Relaxed surfaces of NiI2 (R-3m)

Miller indices refer to the conventional cell with roughly a = 3.9 Å, c = 20.4 Å. A slab's termination, or an adsorbate's site, needn't be the most stable one. Unless it was free, the lattice is the bulk crystal's, which may come from another functional.

A (0001) slab (4 I and 2 Ni atoms), relaxed in RPBE:
6
Lattice="3.9583 0 0 -1.9791 3.428 0 0 0 24.2141" pbc="T T F"
I 0 0 6.269
Ni 0 2.285 7.817
I 1.979 1.143 9.367
I 0 2.285 14.848
Ni 1.979 1.143 16.397
I 0 0 17.945

A (0001) slab with C added as an adsorbate (1 C, 12 I and 6 Ni atoms, net moment 2 μB), relaxed in RPBE with the first 9 atoms held:
19
Lattice="0 6.8559 0 -5.9374 3.428 0 0 0 24.2141" pbc="T T F"
I 0 0 5.019
I -1.979 3.428 5.019
I -3.958 6.856 5.019
Ni -3.958 2.285 6.567
Ni 0 2.285 6.567
Ni -1.979 5.713 6.567
I -1.979 1.143 8.117
I -3.958 4.571 8.117
I 0 4.571 8.117
I -5.933 4.165 13.383
I -1.972 4.316 15.131
I -3.95 7.751 15.14
Ni -4.537 3.383 15.396
Ni -1.391 6.807 15.396
Ni -5.933 8.385 16.965
I -5.934 4.181 17.503
I -1.703 3.952 19.041
I -4.22 7.38 19.043
C -5.931 6.082 19.548

A (0001) slab with C added as an adsorbate (1 C, 12 I and 6 Ni atoms, net moment 2 μB), relaxed in RPBE with the first 9 atoms held:
19
Lattice="0 6.8559 0 -5.9374 3.428 0 0 0 24.2141" pbc="T T F"
I 0 0 5.019
I -1.979 3.428 5.019
I -3.958 6.856 5.019
Ni -3.958 2.285 6.567
Ni 0 2.285 6.567
Ni -1.979 5.713 6.567
I -1.979 1.143 8.117
I -3.958 4.571 8.117
I 0 4.571 8.117
I -5.936 4.201 13.018
I -1.95 4.496 14.889
I -3.976 7.923 14.88
Ni -4.515 3.61 15.064
Ni -1.407 7.038 15.076
Ni -5.929 8.217 16.803
I -5.924 4.049 17.258
I -1.703 3.776 18.783
I -4.222 7.206 18.789
C -5.932 5.897 19.32

A (0001) slab with C added as an adsorbate (1 C, 12 I and 6 Ni atoms, net moment 2 μB), relaxed in RPBE with the first 9 atoms held:
19
Lattice="0 6.8559 0 -5.9374 3.428 0 0 0 24.2141" pbc="T T F"
I 0 0 5.019
I -1.979 3.428 5.019
I -3.958 6.856 5.019
Ni -3.958 2.285 6.567
Ni 0 2.285 6.567
Ni -1.979 5.713 6.567
I -1.979 1.143 8.117
I -3.958 4.571 8.117
I 0 4.571 8.117
I -0.002 2.229 13.602
I -1.932 5.74 13.603
I -4.008 9.167 13.602
Ni -0.002 4.51 15.116
Ni -3.912 4.597 15.115
Ni -2.033 8.028 15.116
I -5.935 3.43 16.705
I -1.981 3.427 16.677
I -3.96 6.854 16.677
C -5.903 3.45 18.766

A (0001) slab with C added as an adsorbate (1 C, 12 I and 6 Ni atoms, net moment 2 μB), relaxed in RPBE with the first 9 atoms held:
19
Lattice="0 6.8559 0 -5.9374 3.428 0 0 0 24.2141" pbc="T T F"
I 0 0 5.019
I -1.979 3.428 5.019
I -3.958 6.856 5.019
Ni -3.958 2.285 6.567
Ni 0 2.285 6.567
Ni -1.979 5.713 6.567
I -1.979 1.143 8.117
I -3.958 4.571 8.117
I 0 4.571 8.117
I -3.962 9.14 12.801
I -0.007 2.288 14.423
I -1.981 5.707 14.423
C -3.953 2.29 14.948
Ni -2.444 1.421 15.763
Ni -3.951 4.031 15.763
Ni -5.459 8.276 15.764
I -5.867 3.394 17.527
I -2.043 3.392 17.541
I -3.953 6.935 17.527

A (0001) slab with O added as an adsorbate (12 I, 6 Ni and 1 O atoms), relaxed in RPBE with the first 9 atoms held:
19
Lattice="0 6.8559 0 -5.9374 3.428 0 0 0 24.2141" pbc="T T F"
I 0 0 5.019
I -1.979 3.428 5.019
I -3.958 6.856 5.019
Ni -3.958 2.285 6.567
Ni 0 2.285 6.567
Ni -1.979 5.713 6.567
I -1.979 1.143 8.117
I -3.958 4.571 8.117
I 0 4.571 8.117
I -3.97 2.461 13.568
I -5.929 5.854 13.567
I -1.952 5.888 13.565
Ni -2.022 1.334 15.123
Ni -3.895 4.763 15.125
Ni -5.929 8.1 15.123
I -5.93 3.588 16.494
I -1.97 3.589 16.693
I -3.949 7.017 16.693
O -0.001 0.157 18.358

A (0001) slab with O added as an adsorbate (12 I, 6 Ni and 1 O atoms), relaxed in RPBE with the first 9 atoms held:
19
Lattice="0 6.8559 0 -5.9374 3.428 0 0 0 24.2141" pbc="T T F"
I 0 0 5.019
I -1.979 3.428 5.019
I -3.958 6.856 5.019
Ni -3.958 2.285 6.567
Ni 0 2.285 6.567
Ni -1.979 5.713 6.567
I -1.979 1.143 8.117
I -3.958 4.571 8.117
I 0 4.571 8.117
I -0.066 2.902 13.305
I -3.967 2.857 13.45
I -2.056 6.402 13.45
Ni -4.018 5.177 14.9
Ni -0.072 5.198 14.9
Ni -1.879 1.855 14.984
I -5.829 3.987 16.512
I -2.009 4.225 16.514
I -4.46 7.222 16.601
O -2.789 8.186 16.629

A (0001) slab with O added as an adsorbate (12 I, 6 Ni and 1 O atoms, net moment 2 μB), relaxed in RPBE with the first 9 atoms held:
19
Lattice="0 6.8559 0 -5.9374 3.428 0 0 0 24.2141" pbc="T T F"
I 0 0 5.019
I -1.979 3.428 5.019
I -3.958 6.856 5.019
Ni -3.958 2.285 6.567
Ni 0 2.285 6.567
Ni -1.979 5.713 6.567
I -1.979 1.143 8.117
I -3.958 4.571 8.117
I 0 4.571 8.117
I -0.376 2.472 13.549
I -2.35 5.915 13.5
I -4.238 9.273 13.648
Ni -4.37 4.74 15.082
Ni -0.345 4.726 15.06
Ni -2.31 7.97 15.109
I -0.315 6.897 16.639
O -2.473 2.13 16.695
I -2.4 4.066 16.742
I -4.622 6.83 16.786

A (0001) slab (12 I and 6 Ni atoms), relaxed in RPBE with the first 9 atoms held:
18
Lattice="0 6.8559 0 -5.9374 3.428 0 0 0 24.2141" pbc="T T F"
I 0 0 5.019
I -1.979 3.428 5.019
I -3.958 6.856 5.019
Ni -3.958 2.285 6.567
Ni 0 2.285 6.567
Ni -1.979 5.713 6.567
I -1.979 1.143 8.117
I -3.958 4.571 8.117
I 0 4.571 8.117
I -4.029 2.897 13.43
I -0.073 2.898 13.428
I -2.051 6.327 13.43
Ni -2.051 1.756 14.982
Ni -4.03 5.183 14.976
Ni -0.072 5.183 14.976
I -0.071 0.612 16.527
I -2.051 4.042 16.527
I -4.033 7.467 16.528
